Relaxed structures from a DFT study of Si on Pt's site paired with one Pt vacancy in Pt2Si (I4/mmm)

They can include metastable forms and reference structures, such as a clean host or a free molecule. Learned potentials proposed many of the starting structures, and made any amorphous part.

A periodic cell (Pt62Si33), relaxed in r2SCAN:
95
Lattice="0 0 -11.9184 -7.8876 7.8876 5.9592 7.8876 7.8876 -5.9592" pbc="T T T"
Pt 5.921 7.88 -16.387
Si 5.903 5.929 -14.881
Pt 3.926 5.901 -13.407
Pt 5.927 7.932 -13.41
Pt 3.967 9.91 -13.379
Si 0.008 3.934 -11.914
Si 3.927 3.931 -11.902
Si 3.946 7.892 -11.939
Si 0.002 11.836 -11.918
Si 3.862 11.824 -11.85
Si 0.02 15.754 -11.916
Pt 0.01 5.929 -10.454
Pt 5.915 7.895 -10.452
Pt -0.008 1.972 -10.427
Pt 1.964 3.944 -10.408
Pt -1.966 3.963 -10.379
Pt 3.94 5.919 -10.431
Pt 1.972 7.887 -10.43
Pt 3.93 9.85 -10.407
Pt -0.003 9.862 -10.431
Pt 1.945 11.833 -10.377
Pt -0.005 13.799 -10.41
Si 5.928 5.932 -8.959
Si -1.965 6.001 -9.011
Si -1.911 1.963 -8.91
Si 1.853 1.979 -8.866
Si 1.967 5.913 -8.922
Si 1.96 9.845 -8.92
Si -1.977 9.857 -8.943
Si -2.001 3.974 -7.458
Pt -3.854 5.825 -7.45
Pt -0.051 5.894 -7.483
Pt 3.958 5.933 -7.455
Pt -5.87 7.842 -7.451
Pt 5.935 7.893 -7.454
Pt 1.925 3.932 -7.449
Pt -1.977 7.887 -7.435
Pt 1.976 7.886 -7.435
Pt -3.939 9.85 -7.437
Pt -0.009 9.857 -7.437
Pt 3.954 9.86 -7.445
Pt -1.981 11.833 -7.444
Pt 1.971 11.83 -7.428
Pt -0.011 13.822 -7.442
Si -0.008 0.118 -6.035
Si 0.001 3.882 -5.996
Si 3.929 3.956 -5.98
Si 0 7.868 -5.961
Si 3.958 7.894 -5.952
Si -0.01 11.839 -5.958
Si -3.946 7.874 -5.939
Pt -0.001 1.98 -4.475
Pt -1.992 3.937 -4.516
Pt 1.977 3.938 -4.476
Pt -0.003 5.892 -4.498
Pt 3.944 5.914 -4.471
Pt -1.973 7.885 -4.456
Pt 1.973 7.885 -4.471
Pt 0.001 9.858 -4.471
Pt -1.976 11.835 -4.471
Pt 1.974 11.832 -4.486
Pt 0.002 13.83 -4.51
Pt -3.954 5.919 -4.44
Pt -5.925 7.89 -4.444
Pt -3.971 9.857 -4.433
Pt 3.966 9.861 -4.444
Si -1.963 1.965 -2.987
Si -1.955 5.887 -2.99
Si 1.964 5.901 -2.991
Si -1.98 9.869 -2.984
Si 1.991 9.859 -2.981
Si -5.92 5.929 -2.946
Pt 0.031 1.94 -1.492
Pt -1.94 3.912 -1.488
Pt 1.966 3.924 -1.489
Pt -3.916 5.887 -1.491
Pt -0.001 5.905 -1.497
Pt -5.941 7.913 -1.492
Pt -1.971 7.888 -1.515
Pt 1.974 7.883 -1.507
Pt -3.963 9.871 -1.501
Pt 0.002 9.868 -1.506
Pt -1.974 11.84 -1.498
Pt 1.973 11.836 -1.507
Pt 0.009 13.798 -1.506
Si -3.915 3.926 0.009
Si -3.959 7.892 -0.037
Si 0.014 7.899 -0.022
Pt -1.974 7.915 1.434
Pt -3.948 5.926 1.458
Pt -5.918 7.897 1.461
Pt -3.94 9.865 1.467
Pt -1.976 11.835 1.488
Si -5.903 5.917 2.956
Si -5.895 9.84 2.972

A periodic cell (Pt62Si33), relaxed in r2SCAN:
95
Lattice="0 0 -11.9184 -7.8876 7.8876 5.9592 7.8876 7.8876 -5.9592" pbc="T T T"
Pt 5.921 7.907 -16.383
Si 5.903 5.947 -14.869
Pt 3.937 5.918 -13.392
Pt 2.002 7.919 -13.421
Pt 5.915 7.965 -13.413
Pt 3.987 9.97 -13.378
Si 3.933 3.944 -11.898
Si 0.012 7.902 -11.922
Si 3.931 7.913 -11.923
Si 0.024 11.831 -11.905
Si 0.012 15.761 -11.923
Si 3.526 11.831 -11.738
Pt 0.015 1.988 -10.47
Pt 0.015 5.899 -10.47
Pt 5.901 7.915 -10.454
Pt 1.979 3.944 -10.435
Pt 3.93 5.928 -10.407
Pt -1.967 7.868 -10.423
Pt 1.954 7.875 -10.408
Pt -0.027 9.838 -10.39
Pt 3.874 9.852 -10.368
Pt -1.961 11.831 -10.406
Pt -0.027 13.825 -10.39
Pt 1.829 11.831 -10.187
Si 5.926 5.934 -8.957
Si 5.916 9.857 -8.969
Si -1.927 1.999 -8.94
Si 1.916 1.976 -8.883
Si -1.928 5.888 -8.94
Si 1.917 5.911 -8.883
Si -1.984 9.828 -8.91
Si 1.934 9.784 -8.851
Pt -0.489 3.943 -8.309
Pt 2.068 3.944 -7.485
Pt -1.973 7.81 -7.453
Pt -5.886 7.856 -7.462
Pt 5.933 7.907 -7.462
Pt -3.9 5.805 -7.419
Pt 3.989 5.937 -7.44
Pt 1.951 7.823 -7.415
Pt -0.032 9.812 -7.411
Pt -3.951 9.857 -7.433
Pt 3.95 9.869 -7.437
Pt -1.981 11.831 -7.436
Pt 1.93 11.831 -7.371
Pt -0.032 13.851 -7.411
Si -2.353 3.944 -7.033
Si -0.021 0.167 -6.041
Si 0.097 3.944 -5.964
Si -0.021 7.72 -6.042
Si -3.957 7.862 -5.964
Si 3.962 7.896 -5.959
Si 3.92 11.831 -5.988
Si -0.041 11.831 -5.942
Pt -2.043 3.944 -4.593
Pt 0.001 2.009 -4.486
Pt 2.014 3.944 -4.465
Pt 0.001 5.879 -4.486
Pt 3.968 5.922 -4.468
Pt -1.986 7.86 -4.495
Pt 1.968 7.868 -4.497
Pt -0.014 9.813 -4.515
Pt 3.949 9.862 -4.463
Pt -1.979 11.831 -4.461
Pt 1.949 11.831 -4.504
Pt -0.014 13.849 -4.515
Pt -4.014 5.923 -4.409
Pt -5.934 7.9 -4.449
Pt -3.957 9.847 -4.447
Si -1.972 5.918 -3.01
Si 1.994 5.929 -2.99
Si -1.962 9.841 -2.998
Si 1.97 9.835 -3.022
Si -5.954 5.99 -2.892
Pt -1.946 3.944 -1.607
Pt 1.922 11.831 -1.599
Pt 0.024 1.955 -1.52
Pt 1.981 3.944 -1.512
Pt -3.937 5.906 -1.477
Pt 0.024 5.933 -1.519
Pt -1.955 7.868 -1.502
Pt -5.936 7.952 -1.456
Pt -3.899 9.838 -1.481
Pt 0.001 9.854 -1.51
Pt -1.946 11.831 -1.5
Pt 0.001 13.808 -1.51
Si 0.037 3.944 -0.08
Si -3.925 7.879 0
Si -3.899 11.831 -0.002
Pt -1.982 3.944 1.271
Pt -3.939 5.913 1.496
Pt -5.919 7.906 1.462
Pt -3.919 9.853 1.491
Si -5.917 5.94 2.937
Si -5.894 9.846 2.969

A periodic cell (Pt62Si33), relaxed in r2SCAN:
95
Lattice="0 0 -11.9184 -7.8876 7.8876 5.9592 7.8876 7.8876 -5.9592" pbc="T T T"
Pt 5.915 7.888 -16.375
Si 5.904 5.904 -14.915
Si 5.888 9.844 -14.83
Pt 1.985 3.943 -13.4
Pt 3.935 5.912 -13.42
Pt 5.917 7.858 -13.379
Pt 3.975 9.866 -13.385
Pt 2.002 11.831 -13.398
Si 3.928 7.872 -11.918
Pt -0.001 1.927 -10.508
Pt -0.001 5.958 -10.508
Pt 2.001 11.831 -10.47
Pt 3.923 5.893 -10.421
Pt -1.972 7.885 -10.416
Pt 1.971 7.885 -10.416
Pt 5.903 7.861 -10.423
Pt -0.001 9.868 -10.438
Pt 3.954 9.858 -10.448
Pt -0.001 13.793 -10.438
Pt -1.902 3.943 -10.335
Pt 1.901 3.943 -10.334
Si -1.983 9.869 -8.956
Si 1.982 9.869 -8.956
Si 5.911 9.854 -8.958
Si -2 5.93 -8.871
Si 1.999 5.93 -8.871
Si 5.886 5.909 -8.92
Si -0.001 3.943 -8.744
Pt 5.928 7.896 -7.457
Pt -3.953 9.861 -7.46
Pt -0.001 9.879 -7.464
Pt 3.952 9.861 -7.46
Pt -1.978 11.831 -7.46
Pt 1.976 11.831 -7.461
Pt -0.001 13.782 -7.464
Pt -0.001 2.003 -7.444
Pt -3.912 5.908 -7.426
Pt -0.001 5.883 -7.444
Pt 3.911 5.908 -7.426
Pt -1.97 7.916 -7.42
Pt 1.969 7.916 -7.42
Si -3.82 3.943 -6.027
Si -0.001 3.943 -5.969
Si 3.818 3.943 -6.027
Si -3.959 7.901 -5.959
Si 3.958 7.901 -5.959
Si -3.934 11.831 -5.961
Si -0.001 11.831 -5.954
Si 3.933 11.831 -5.962
Si -0.001 7.943 -5.937
Si -0.001 15.718 -5.937
Pt -0.001 1.943 -4.486
Pt -1.948 3.943 -4.485
Pt 1.946 3.943 -4.485
Pt -3.934 5.915 -4.489
Pt -0.001 5.943 -4.486
Pt 3.932 5.915 -4.489
Pt -5.917 7.888 -4.457
Pt -1.984 7.913 -4.464
Pt 1.983 7.913 -4.464
Pt -3.964 9.88 -4.462
Pt 3.963 9.88 -4.462
Pt -1.977 11.831 -4.452
Pt 1.976 11.831 -4.452
Pt -0.001 9.878 -4.441
Pt -0.001 13.784 -4.441
Si -5.906 5.904 -2.996
Si -1.976 5.919 -2.999
Si 1.975 5.919 -2.999
Si -2.002 9.864 -2.961
Si 2.001 9.864 -2.961
Si -5.889 9.843 -2.912
Pt -0.001 1.983 -1.536
Pt -1.986 3.943 -1.481
Pt -3.936 5.912 -1.501
Pt -0.001 5.903 -1.536
Pt -5.919 7.858 -1.461
Pt -1.959 7.878 -1.498
Pt 1.958 7.878 -1.498
Pt -3.977 9.866 -1.467
Pt -0.001 9.877 -1.498
Pt -2.003 11.831 -1.48
Pt -0.001 13.784 -1.498
Si 0 3.943 -0.08
Si -3.929 7.872 0.001
Si -0.001 7.917 -0.025
Si -0.001 11.831 -0.002
Si -0.001 15.744 -0.025
Pt -2.002 11.831 1.449
Pt -3.924 5.893 1.497
Pt -5.905 7.861 1.495
Pt -3.956 9.858 1.47
Si -5.887 5.909 2.998
Si -5.913 9.854 2.961
Pt -5.93 7.896 4.461

A periodic cell (Pt62Si33), relaxed in r2SCAN:
95
Lattice="0 0 -11.9184 -7.8876 7.8876 5.9592 7.8876 7.8876 -5.9592" pbc="T T T"
Si 5.928 5.946 -14.881
Pt 3.956 5.932 -13.393
Pt 1.996 7.917 -13.402
Pt 5.914 7.927 -13.4
Pt 4.008 9.944 -13.384
Si 3.953 7.906 -11.903
Si 3.837 11.85 -11.839
Pt 0.001 1.976 -10.438
Pt 1.962 3.93 -10.44
Pt -0.001 5.907 -10.439
Pt 3.92 5.902 -10.427
Pt 1.967 7.879 -10.417
Pt 5.936 7.915 -10.437
Pt -0.009 9.852 -10.421
Pt 3.941 9.859 -10.403
Pt -1.971 11.833 -10.416
Pt 1.932 11.834 -10.367
Pt -0.01 13.812 -10.421
Si -1.989 1.992 -8.988
Si -1.967 5.864 -8.961
Si 5.907 5.924 -8.96
Si 1.972 1.976 -8.933
Si 1.926 5.885 -8.918
Si -1.979 9.843 -8.934
Si 1.958 9.836 -8.919
Pt -0.05 2.033 -7.458
Pt 3.939 5.909 -7.459
Pt -1.979 7.85 -7.456
Pt 5.92 7.89 -7.481
Pt -3.961 9.849 -7.482
Pt 3.959 9.854 -7.497
Pt 1.968 3.933 -7.432
Pt -0.093 5.775 -7.373
Pt -3.902 5.855 -7.44
Pt 1.943 7.85 -7.445
Pt -0.015 9.843 -7.438
Pt -1.974 11.833 -7.45
Pt 1.955 11.833 -7.44
Pt -0.013 13.843 -7.399
Si -1.911 3.888 -7.207
Si -0.012 7.845 -5.964
Si -3.961 7.877 -5.98
Si 3.952 7.89 -5.988
Si -3.951 11.82 -5.968
Si -0.011 11.839 -5.955
Si 3.952 11.819 -6.003
Si -0.004 0.141 -5.896
Si 3.949 3.952 -5.948
Si 0.118 3.76 -5.756
Pt -1.965 3.94 -4.55
Pt 3.975 5.942 -4.466
Pt -5.935 7.905 -4.47
Pt -1.976 7.88 -4.478
Pt 1.977 7.888 -4.482
Pt 5.925 7.904 -4.489
Pt -3.944 9.853 -4.482
Pt -0.001 9.851 -4.478
Pt 3.937 9.863 -4.507
Pt -1.976 11.833 -4.476
Pt 1.967 11.833 -4.492
Pt -0.001 13.824 -4.472
Pt 2.021 3.932 -4.403
Pt -3.985 5.944 -4.442
Pt 0.018 5.897 -4.447
Si -1.852 1.976 -3.075
Si 1.871 1.955 -3.043
Si -1.981 5.918 -3.002
Si 2 5.942 -2.971
Si -1.973 9.858 -2.985
Si 1.994 9.866 -2.986
Si -5.949 5.952 -2.947
Pt -1.964 3.941 -1.572
Pt 0 1.973 -1.495
Pt 1.979 3.946 -1.494
Pt -3.946 5.917 -1.492
Pt 0.007 5.928 -1.509
Pt -5.925 7.913 -1.467
Pt -1.972 7.887 -1.493
Pt -3.937 9.863 -1.481
Pt 0.004 9.863 -1.496
Pt -1.971 11.835 -1.496
Pt 1.969 11.836 -1.509
Pt 0.001 13.798 -1.512
Si 0.004 3.95 -0.032
Si -3.95 7.883 0.01
Si 0.005 7.89 -0.004
Si -0.002 11.835 0
Si 0.001 15.768 -0.017
Pt -1.963 3.929 1.426
Pt -3.927 5.888 1.47
Pt -5.934 7.906 1.48
Pt -1.971 7.875 1.487
Pt -3.942 9.849 1.494
Si -5.89 5.923 2.959
Pt -5.918 7.878 4.447

A periodic cell (Pt62Si33), relaxed in r2SCAN:
95
Lattice="0 0 -11.9184 -7.8876 7.8876 5.9592 7.8876 7.8876 -5.9592" pbc="T T T"
Pt 5.934 7.912 -16.397
Si 5.908 5.935 -14.912
Pt 1.987 3.943 -13.391
Pt 3.954 5.919 -13.415
Pt 5.917 7.919 -13.421
Pt 3.99 9.911 -13.42
Si 3.938 7.898 -11.942
Si 3.895 11.831 -11.894
Pt 0.013 1.988 -10.448
Pt 1.98 3.943 -10.416
Pt 0.013 5.898 -10.448
Pt 3.932 5.913 -10.431
Pt -1.954 7.861 -10.437
Pt 1.969 7.885 -10.442
Pt 5.899 7.873 -10.427
Pt -0.008 9.853 -10.437
Pt 3.938 9.858 -10.427
Pt 1.953 11.83 -10.409
Pt -0.008 13.808 -10.437
Si -1.957 2.023 -8.962
Si -1.958 5.862 -8.961
Si -1.98 9.838 -8.953
Si 5.907 9.846 -8.957
Si 1.945 1.961 -8.932
Si 1.945 5.924 -8.932
Si 5.902 5.907 -8.93
Si 1.958 9.839 -8.933
Pt 1.983 3.943 -7.46
Pt -3.898 5.863 -7.461
Pt -1.971 7.855 -7.462
Pt 3.93 9.849 -7.451
Pt -3.933 9.854 -7.456
Pt -1.968 11.831 -7.463
Pt 1.954 11.83 -7.452
Pt -0.065 2.068 -7.391
Pt -0.066 5.817 -7.391
Pt 3.936 5.916 -7.442
Pt 1.944 7.863 -7.434
Pt 5.912 7.888 -7.447
Pt -0.014 9.845 -7.448
Pt -0.014 13.816 -7.448
Si -1.759 3.942 -7.124
Si -0.016 0.018 -5.953
Si -3.95 7.876 -5.982
Si -0.016 7.868 -5.953
Si -3.931 11.83 -5.957
Si -0.011 11.831 -5.96
Si 3.932 11.831 -5.987
Si 3.857 3.943 -5.899
Si 3.944 7.873 -5.949
Si 0.435 3.943 -5.653
Pt -1.932 3.943 -4.555
Pt -3.95 5.916 -4.467
Pt 3.927 5.893 -4.469
Pt -5.919 7.889 -4.483
Pt -1.988 7.901 -4.468
Pt 1.979 7.88 -4.468
Pt -3.955 9.861 -4.471
Pt -0.002 9.854 -4.466
Pt 3.944 9.863 -4.484
Pt -1.973 11.831 -4.462
Pt 1.966 11.831 -4.479
Pt -0.002 13.807 -4.466
Pt 0.034 1.966 -4.433
Pt 0.034 5.92 -4.433
Si 1.99 2.069 -3.029
Si 1.99 5.817 -3.029
Si -5.93 5.934 -2.974
Si -1.98 5.927 -2.998
Si -1.986 9.867 -2.971
Si 1.986 9.854 -2.982
Pt -1.988 3.943 -1.562
Pt -0.003 1.983 -1.51
Pt -3.958 5.925 -1.492
Pt -0.003 5.903 -1.51
Pt -5.943 7.91 -1.474
Pt -1.975 7.886 -1.488
Pt 1.976 7.869 -1.528
Pt -3.952 9.858 -1.483
Pt 0.001 9.858 -1.496
Pt -1.993 11.831 -1.458
Pt 1.973 11.831 -1.505
Pt 0 13.803 -1.496
Si 0.005 3.943 -0.027
Si -3.944 7.9 0.011
Si 0.013 7.875 -0.02
Si -0.005 11.831 -0.002
Pt -1.972 3.943 1.425
Pt -3.943 5.91 1.476
Pt -5.909 7.893 1.491
Pt -3.961 9.881 1.491
Pt -1.984 11.831 1.494
Si -5.902 5.919 2.977
Pt -5.912 7.905 4.431
Si -7.875 7.898 5.939

A periodic cell (Pt62Si33), relaxed in r2SCAN:
95
Lattice="0 0 -11.9184 -7.8876 7.8876 5.9592 7.8876 7.8876 -5.9592" pbc="T T T"
Pt 5.942 7.903 -16.383
Si 5.918 5.943 -14.887
Pt 3.942 5.919 -13.411
Pt 5.903 7.981 -13.374
Pt 3.883 9.859 -13.429
Si 0.014 3.948 -11.92
Si 3.88 7.877 -11.92
Si 3.88 11.842 -11.92
Pt 5.903 7.981 -10.466
Pt 0.019 1.972 -10.42
Pt -1.945 3.927 -10.424
Pt 1.971 3.94 -10.428
Pt 0.001 5.915 -10.421
Pt 3.942 5.919 -10.429
Pt -1.976 7.877 -10.423
Pt 1.949 7.88 -10.409
Pt -0.014 9.859 -10.424
Pt 3.883 9.859 -10.412
Pt -1.975 11.841 -10.424
Pt 1.949 11.838 -10.409
Pt 0.001 13.803 -10.421
Si -1.931 1.971 -8.955
Si 5.918 5.943 -8.953
Si 1.889 1.972 -8.873
Si -1.969 5.888 -8.928
Si 1.979 5.905 -8.924
Si -1.982 9.859 -8.939
Si 1.941 9.859 -8.917
Pt 2.003 3.929 -7.479
Pt -3.946 5.912 -7.451
Pt 5.942 7.903 -7.456
Pt -3.958 9.859 -7.474
Pt 3.946 9.859 -7.456
Pt -1.985 3.85 -7.415
Pt -0.01 5.871 -7.446
Pt 3.971 5.949 -7.45
Pt -1.977 7.876 -7.449
Pt 1.963 7.882 -7.436
Pt -0.016 9.859 -7.433
Pt -1.977 11.842 -7.449
Pt 1.963 11.836 -7.436
Pt -0.01 13.847 -7.446
Si -1.142 1.971 -5.96
Si 0.157 3.911 -5.961
Si 3.943 3.962 -5.961
Si -7.873 7.883 -5.961
Si -3.954 7.899 -5.961
Si -0.013 7.856 -5.961
Si 3.965 7.9 -5.961
Si -3.954 11.82 -5.961
Si -0.013 11.861 -5.961
Pt -1.985 3.85 -4.507
Pt -3.946 5.912 -4.47
Pt -0.01 5.871 -4.476
Pt 3.971 5.949 -4.472
Pt -5.916 7.891 -4.469
Pt -1.977 7.876 -4.472
Pt 1.963 7.882 -4.486
Pt -0.016 9.859 -4.488
Pt 3.946 9.859 -4.465
Pt -1.977 11.842 -4.472
Pt 1.962 11.837 -4.486
Pt -0.01 13.847 -4.475
Pt 2.003 3.929 -4.443
Pt -3.958 9.859 -4.447
Si -1.931 1.971 -2.966
Si 1.889 1.972 -3.049
Si -5.909 5.926 -2.965
Si -1.969 5.887 -2.994
Si 1.979 5.905 -2.998
Si -1.982 9.859 -2.983
Si 1.941 9.859 -3.005
Pt 0.019 1.972 -1.502
Pt -1.945 3.927 -1.497
Pt 1.971 3.94 -1.493
Pt -3.917 5.882 -1.49
Pt 0.001 5.915 -1.5
Pt -5.885 7.902 -1.519
Pt -1.975 7.877 -1.498
Pt 1.949 7.88 -1.513
Pt -3.937 9.859 -1.484
Pt -0.014 9.859 -1.497
Pt -1.975 11.841 -1.498
Pt 1.949 11.838 -1.512
Pt 0.001 13.803 -1.5
Si -3.922 3.931 -0.001
Si -7.73 7.919 -0.001
Si -3.944 7.869 -0.001
Si -0.01 7.886 -0.001
Si -0.01 11.832 -0.001
Pt -3.916 5.882 1.488
Pt -5.885 7.902 1.517
Pt -3.937 9.859 1.481
Si -5.909 5.926 2.962
Pt -5.916 7.891 4.466

A periodic cell (Pt62Si33), relaxed in r2SCAN:
95
Lattice="0 0 -11.9184 -7.8876 7.8876 5.9592 7.8876 7.8876 -5.9592" pbc="T T T"
Pt 5.921 7.897 -16.379
Si 5.894 5.914 -14.91
Pt 3.914 5.894 -13.429
Pt 5.917 7.904 -13.445
Pt 3.947 9.864 -13.431
Si 3.953 7.886 -11.952
Si 3.929 3.942 -11.913
Pt 3.945 5.927 -10.451
Pt 1.972 7.894 -10.453
Pt 5.95 7.945 -10.476
Pt 3.939 9.864 -10.461
Pt 1.972 11.834 -10.454
Pt -0.004 1.977 -10.422
Pt -1.967 3.944 -10.42
Pt 1.958 3.945 -10.419
Pt -0.004 5.929 -10.44
Pt -0.004 9.864 -10.446
Pt -0.004 13.799 -10.44
Si -1.994 5.926 -8.95
Si 1.985 5.926 -8.95
Si 5.928 5.962 -8.978
Si -1.984 9.864 -8.957
Si 1.975 9.864 -8.957
Si -1.88 1.977 -8.883
Si 1.871 1.977 -8.883
Si 5.891 9.864 -8.944
Pt -1.971 3.937 -7.485
Pt 1.961 3.937 -7.485
Pt -3.974 5.947 -7.47
Pt -0.005 5.918 -7.49
Pt 3.965 5.947 -7.469
Pt -1.98 7.894 -7.459
Pt 1.97 7.893 -7.458
Pt -0.005 9.864 -7.463
Pt -1.98 11.835 -7.459
Pt 1.971 11.835 -7.459
Pt -0.005 13.809 -7.492
Pt 5.925 7.908 -7.446
Pt -3.944 9.864 -7.442
Pt 3.935 9.864 -7.442
Si -0.004 0.09 -6.1
Si -0.005 3.86 -6.098
Si -3.934 3.955 -5.993
Si 3.926 3.955 -5.993
Si -3.959 7.899 -5.954
Si -0.005 7.877 -5.977
Si 3.95 7.899 -5.954
Si -0.005 11.851 -5.977
Si -0.004 1.974 -4.573
Pt -1.94 3.896 -4.515
Pt 1.931 3.897 -4.515
Pt -3.944 5.914 -4.493
Pt -0.004 5.879 -4.53
Pt 3.935 5.915 -4.492
Pt -5.93 7.897 -4.46
Pt -1.973 7.883 -4.483
Pt 1.964 7.883 -4.483
Pt -0.005 9.864 -4.491
Pt -1.973 11.845 -4.482
Pt 1.964 11.845 -4.483
Pt -0.004 13.848 -4.53
Pt -3.966 9.864 -4.446
Pt 3.957 9.864 -4.446
Si -5.903 5.914 -2.992
Si -1.96 5.879 -3.019
Si 1.951 5.879 -3.019
Si -1.979 9.864 -2.997
Si 1.97 9.864 -2.996
Pt -0.005 1.977 -1.537
Pt -1.963 3.933 -1.487
Pt 1.954 3.932 -1.487
Pt -3.923 5.894 -1.51
Pt -0.004 5.915 -1.509
Pt -5.926 7.903 -1.527
Pt -1.977 7.884 -1.519
Pt 1.968 7.884 -1.519
Pt -3.955 9.864 -1.513
Pt -0.004 9.864 -1.513
Pt -1.977 11.845 -1.519
Pt 1.968 11.845 -1.519
Pt -0.004 13.813 -1.509
Si -0.004 0.01 -0.005
Si -3.937 3.942 0.005
Si -0.004 3.944 -0.005
Si -3.962 7.886 -0.034
Si -0.004 7.892 -0.023
Si -0.004 11.836 -0.023
Pt -5.958 7.945 1.443
Pt -3.953 5.927 1.467
Pt -1.981 7.894 1.465
Pt -3.947 9.864 1.458
Pt -1.981 11.834 1.465
Si -5.937 5.962 2.94
Si -5.9 9.864 2.974
Pt -5.934 7.908 4.472

A periodic cell (Pt62Si33), relaxed in r2SCAN:
95
Lattice="0 0 -11.9184 -7.8876 7.8876 5.9592 7.8876 7.8876 -5.9592" pbc="T T T"
Pt 5.931 7.878 -16.378
Pt 1.975 3.924 -13.378
Pt 3.928 5.883 -13.405
Pt 5.921 7.865 -13.36
Pt 3.828 9.733 -13.45
Pt 2.018 11.833 -13.388
Si -0.008 3.939 -11.879
Si 3.904 7.851 -11.908
Si 0.027 11.835 -11.923
Pt 0.002 5.957 -10.476
Pt 0.019 9.875 -10.454
Pt -0.03 1.985 -10.397
Pt 1.956 3.954 -10.396
Pt 3.939 5.912 -10.405
Pt 1.959 7.882 -10.428
Pt 5.916 7.883 -10.414
Pt 3.986 9.851 -10.393
Pt -1.965 11.832 -10.432
Pt 2.003 11.821 -10.417
Pt 0.012 13.786 -10.416
Pt -1.959 3.998 -10.227
Si -1.978 6.275 -9.098
Si -1.927 1.93 -8.856
Si 1.96 5.924 -8.911
Si -1.971 9.839 -8.946
Si 1.981 9.847 -8.939
Si -1.971 13.801 -8.921
Si 1.815 1.996 -8.836
Si -1.889 4.352 -7.726
Pt -0.057 5.91 -7.464
Pt 5.95 7.909 -7.455
Pt 1.942 3.951 -7.436
Pt -3.826 5.854 -7.431
Pt 3.973 5.946 -7.447
Pt -5.865 7.847 -7.415
Pt -1.965 7.931 -7.354
Pt 1.975 7.884 -7.431
Pt -3.93 9.852 -7.407
Pt 0.009 9.862 -7.443
Pt 3.95 9.858 -7.431
Pt -1.969 11.822 -7.442
Pt 1.978 11.826 -7.444
Pt 0.008 13.806 -7.446
Pt -1.748 2.587 -6.312
Si 0.017 0.098 -5.988
Si 3.933 3.962 -5.974
Si 3.977 7.901 -5.954
Si 0.005 11.846 -5.961
Si -3.857 3.9 -5.908
Si 0.085 3.947 -5.886
Si -7.871 7.878 -5.943
Si -3.957 7.871 -5.894
Si 0.029 7.874 -5.929
Si -3.951 11.822 -5.93
Pt -3.912 5.873 -4.466
Pt -0.01 5.893 -4.464
Pt 3.956 5.917 -4.469
Pt 2.011 7.906 -4.478
Pt 0.003 9.865 -4.476
Pt 3.994 9.883 -4.455
Pt -1.968 11.839 -4.465
Pt 1.988 11.846 -4.474
Pt 0.02 13.826 -4.488
Pt 1.991 3.93 -4.429
Pt -5.942 7.905 -4.429
Pt -1.968 7.871 -4.44
Pt -3.979 9.862 -4.416
Pt 0.022 1.921 -4.325
Si -1.962 5.755 -3.063
Si -1.963 2.029 -2.97
Si -5.899 5.912 -2.979
Si 1.965 5.886 -2.995
Si -1.982 9.871 -2.99
Si 1.957 9.869 -3.01
Si -1.943 13.821 -2.981
Pt -1.976 7.864 -1.593
Pt -3.916 5.878 -1.537
Pt -0.028 5.867 -1.522
Pt 1.914 7.818 -1.538
Pt -5.956 7.907 -1.505
Pt -3.968 9.879 -1.516
Pt 0.003 9.872 -1.518
Pt -1.967 11.842 -1.493
Pt 0.027 13.799 -1.491
Pt 0.038 1.956 -1.441
Pt -1.954 3.908 -1.436
Si -3.984 7.887 -0.099
Si 0.025 7.886 -0.073
Si -3.911 3.937 0.019
Pt -1.975 7.999 1.279
Pt -3.932 5.942 1.422
Pt -5.876 7.871 1.474
Pt -3.944 9.875 1.453
Si -5.864 5.915 2.989
Si -5.863 9.818 3.012
